Relaxed structures: P63/mmc Re(0001) on Pm-3n W(111)

7 cells of Re(0001) on 1 of W(111), with [1-540] along [10-1]; the film is strained by −2.1% and −2.1% in the plane and +1.2% along its normal. The learned potential PET-MAD placed the film on the substrate, for up to three pairs of terminations. DFT then relaxed up to 6 Å on each side of the interface, with the rest of the substrate held and the rest of the film rigid, and the same atoms of each slab alone.

The interface (Re42W32), relaxed in r2SCAN+rVV10:
74
Lattice="7.1235 0 0 -3.5617 6.1691 0 0 0 38.4" pbc="T T F"
W 1.674 0.272 7.48
W 6.058 1.296 7.479
W 2.984 4.595 7.475
W 3.565 2.057 7.974
W 0.815 2.573 8.704
W -1.729 4.174 8.706
W 0.931 5.581 8.701
W 0.005 0 9.531
W 2.724 0.523 10.195
W 5.309 2.091 10.195
W 2.656 3.55 10.197
W 0.002 4.113 10.896
W 0.887 1.541 11.616
W -2.668 4.627 11.617
W 1.782 6.165 11.617
W 3.562 2.056 12.365
W -0.884 2.572 13.085
W 1.777 4.116 13.084
W -0.892 5.65 13.087
W 0 0 13.822
W 4.449 0.525 14.543
W 1.792 2.055 14.546
W 4.443 3.588 14.546
W 0 4.113 15.243
W 1.799 0.003 15.995
W 6.22 1.556 15.993
W 2.664 4.608 15.994
W 3.561 2.055 16.787
W 0.898 2.627 17.425
W -1.739 4.074 17.422
W 0.832 5.634 17.425
W 7.123 0 18.024
Re 2.722 0.58 19.03
Re 5.259 2.071 19.022
Re 2.697 3.527 19.019
Re -0.002 4.115 19.657
Re 0.624 1.601 19.988
Re -2.492 4.823 19.99
Re 1.859 5.92 19.986
Re 3.561 2.072 21.291
Re 1.601 0.308 22.039
Re 6.063 1.241 22.044
Re 1.074 3.012 22.049
Re 3.023 4.642 22.047
Re 0.422 5.608 22.048
Re -1.497 3.743 22.058
Re 0.494 1.487 24.233
Re -2.534 5.015 24.239
Re 2.034 5.874 24.237
Re 3.062 0.626 24.329
Re 5.061 2.361 24.333
Re 2.558 3.222 24.331
Re -0.001 4.124 24.292
Re 1.526 0.306 26.507
Re 6.105 1.187 26.507
Re 3.561 2.068 26.507
Re 1.017 2.95 26.507
Re -1.527 3.831 26.507
Re 3.052 4.712 26.507
Re 0.508 5.594 26.507
Re 3.05 0.598 28.781
Re 0.506 1.479 28.781
Re 5.085 2.361 28.781
Re 2.541 3.242 28.781
Re -0.003 4.123 28.781
Re -2.547 5.004 28.781
Re 2.032 5.886 28.781
Re 1.525 0.307 30.952
Re 6.104 1.188 30.952
Re 3.56 2.069 30.952
Re 1.016 2.951 30.952
Re -1.528 3.832 30.952
Re 3.051 4.713 30.952
Re 0.507 5.595 30.952

The strained slab of P63/mmc Re(0001) alone (Re42), relaxed in r2SCAN+rVV10:
42
Lattice="7.1235 0 0 -3.5617 6.1691 0 0 0 25.6" pbc="T T F"
Re 3.041 0.607 7.269
Re 0.497 1.488 7.269
Re 5.077 2.369 7.269
Re 2.533 3.251 7.269
Re -0.012 4.132 7.269
Re -2.556 5.013 7.269
Re 2.024 5.894 7.269
Re 1.514 0.309 9.396
Re 6.093 1.191 9.396
Re 3.549 2.072 9.396
Re 1.005 2.953 9.396
Re -1.539 3.835 9.395
Re 3.04 4.716 9.396
Re 0.496 5.597 9.396
Re 3.04 0.607 11.725
Re 0.496 1.488 11.725
Re 5.076 2.369 11.725
Re 2.531 3.25 11.725
Re -0.013 4.132 11.725
Re -2.557 5.013 11.725
Re 2.023 5.894 11.725
Re 1.515 0.31 13.924
Re 6.094 1.192 13.924
Re 3.55 2.073 13.924
Re 1.006 2.954 13.924
Re -1.538 3.835 13.924
Re 3.041 4.717 13.924
Re 0.497 5.598 13.924
Re 3.039 0.602 16.198
Re 0.495 1.484 16.198
Re 5.074 2.365 16.198
Re 2.53 3.246 16.198
Re -0.014 4.127 16.198
Re -2.558 5.009 16.198
Re 2.021 5.89 16.198
Re 1.514 0.311 18.369
Re 6.093 1.192 18.369
Re 3.549 2.074 18.369
Re 1.005 2.955 18.369
Re -1.539 3.836 18.369
Re 3.04 4.718 18.369
Re 0.496 5.599 18.369

The interface (Re42W32), relaxed in r2SCAN+rVV10:
74
Lattice="7.1235 0 0 -3.5617 6.1691 0 0 0 38.4" pbc="T T F"
W 0.003 4.116 7.389
W 1.695 0.169 7.97
W 6.131 1.372 7.974
W 2.876 4.621 7.969
W 3.566 2.055 8.552
W 0.84 2.572 9.254
W -1.748 4.155 9.258
W 0.917 5.606 9.252
W 0.004 0.001 10.078
W 2.7 0.521 10.754
W 5.322 2.075 10.757
W 2.663 3.571 10.756
W 0.002 4.113 11.482
W 5.346 0 12.191
W 0.89 1.537 12.191
W 4.45 4.628 12.191
W 3.561 2.055 12.92
W -0.881 2.555 13.659
W 1.79 4.126 13.658
W -0.908 5.656 13.662
W -3.562 6.168 14.422
W 4.457 0.548 15.091
W 1.811 2.035 15.095
W 4.421 3.583 15.092
W 0 4.112 15.754
W 1.737 0.032 16.636
W 6.224 1.484 16.64
W 2.726 4.646 16.64
W 3.562 2.058 17.377
W 1.02 2.732 17.811
W -1.704 3.912 17.814
W 0.679 5.686 17.811
Re -3.557 6.161 19.005
Re 4.672 0.943 19.913
Re 2.068 1.659 19.914
Re -0.537 2.612 19.923
Re 3.993 3.556 19.934
Re 1.587 4.379 19.913
Re -1.009 5.337 19.918
Re 3.577 2.051 22.131
Re 1.049 2.945 22.081
Re -1.51 3.797 22.083
Re 0.508 5.589 22.076
Re 1.49 0.277 22.15
Re 6.158 1.135 22.153
Re 3.079 4.748 22.15
Re 4.599 0.875 24.384
Re 2.046 1.752 24.378
Re -0.488 2.639 24.367
Re 4.082 3.524 24.379
Re 1.538 4.41 24.369
Re -1.006 5.278 24.368
Re -3.547 6.164 24.495
Re 1.54 0.288 26.621
Re 6.119 1.17 26.621
Re 3.575 2.051 26.621
Re 1.031 2.932 26.621
Re -1.513 3.813 26.621
Re 3.066 4.695 26.621
Re 0.522 5.576 26.621
Re 4.593 0.873 28.895
Re 2.049 1.754 28.895
Re -0.495 2.635 28.895
Re 4.085 3.517 28.895
Re 1.54 4.398 28.895
Re -1.004 5.279 28.895
Re -3.548 6.161 28.895
Re 1.539 0.288 31.066
Re 6.118 1.169 31.066
Re 3.574 2.051 31.066
Re 1.03 2.932 31.066
Re -1.514 3.813 31.066
Re 3.066 4.694 31.066
Re 0.521 5.576 31.066
